Relaxed crystal structures

Rb2S2 (P-62m), relaxed in r2SCAN+rVV10:
{"group": "P-62m", "cell": {"a": 8.848, "c": 5.987}, "sites": [["Rb", "3f", 0.3052, 0, 0], ["Rb", "3g", 0.6405, 0, 0.5], ["S", "2e", 0, 0, 0.323], ["S", "4h", "1/3", "2/3", 0.1784]]}

RbScS2 (R-3m), relaxed in r2SCAN+rVV10:
{"group": "R-3m", "cell": {"a": 3.831, "c": 22.646}, "sites": [["Rb", "3a", 0, 0, 0], ["Sc", "3b", 0, 0, 0.5], ["S", "6c", 0, 0, 0.2282]]}

RbYS2 (R-3m), relaxed in r2SCAN+rVV10:
{"group": "R-3m", "cell": {"a": 4.047, "c": 22.825}, "sites": [["Rb", "3a", 0, 0, 0], ["Y", "3b", 0, 0, 0.5], ["S", "6c", 0, 0, 0.2313]]}

RbTlS (P4/nmm), relaxed in r2SCAN+rVV10:
{"group": "P4/nmm", "origin": 1, "cell": {"a": 4.797, "c": 8.274}, "sites": [["Tl", "2a", 0, 0, 0], ["Rb", "2c", 0, 0.5, 0.6468], ["S", "2c", 0, 0.5, 0.2475]]}

RbAsS2 (R-3m), relaxed in r2SCAN:
{"group": "R-3m", "cell": {"a": 3.845, "c": 22.841}, "sites": [["Rb", "3a", 0, 0, 0], ["As", "3b", 0, 0, 0.5], ["S", "6c", 0, 0, 0.228]]}

RbYS2 (P4/nmm), relaxed in r2SCAN+rVV10:
{"group": "P4/nmm", "origin": 1, "cell": {"a": 4.134, "c": 12.598}, "sites": [["Rb", "2c", 0, 0.5, 0.6009], ["Y", "2c", 0, 0.5, 0.1262], ["S", "2c", 0, 0.5, 0.8989], ["S", "2c", 0, 0.5, 0.3213]]}

RbTlS (P63/mmc), relaxed in r2SCAN+rVV10:
{"group": "P6_3/mmc", "cell": {"a": 5.335, "c": 7.127}, "sites": [["Rb", "2a", 0, 0, 0], ["Tl", "2c", "1/3", "2/3", 0.25], ["S", "2d", "1/3", "2/3", 0.75]]}

RbLuS2 (R-3m), relaxed in r2SCAN+rVV10:
{"group": "R-3m", "cell": {"a": 3.953, "c": 22.785}, "sites": [["Rb", "3a", 0, 0, 0], ["Lu", "3b", 0, 0, 0.5], ["S", "6c", 0, 0, 0.2302]]}

RbLuS2 (P-3m1), relaxed in r2SCAN+rVV10:
{"group": "P-3m1", "cell": {"a": 3.928, "c": 7.773}, "sites": [["Lu", "1a", 0, 0, 0], ["Rb", "1b", 0, 0, 0.5], ["S", "2d", "1/3", "2/3", 0.1891]]}

RbLaS2 (P-3m1), relaxed in r2SCAN:
{"group": "P-3m1", "cell": {"a": 4.273, "c": 7.911}, "sites": [["La", "1a", 0, 0, 0], ["Rb", "1b", 0, 0, 0.5], ["S", "2d", "1/3", "2/3", 0.1978]]}

RbLuS2 (P63/mmc), relaxed in r2SCAN+rVV10:
{"group": "P6_3/mmc", "cell": {"a": 3.924, "c": 15.55}, "sites": [["Lu", "2a", 0, 0, 0], ["Rb", "2b", 0, 0, 0.25], ["S", "4f", "1/3", "2/3", 0.0946]]}

RbLuS2 (P63/mmc), relaxed in r2SCAN+rVV10:
{"group": "P6_3/mmc", "cell": {"a": 3.948, "c": 15.202}, "sites": [["Lu", "2a", 0, 0, 0], ["Rb", "2d", "1/3", "2/3", 0.75], ["S", "4f", "1/3", "2/3", 0.0953]]}
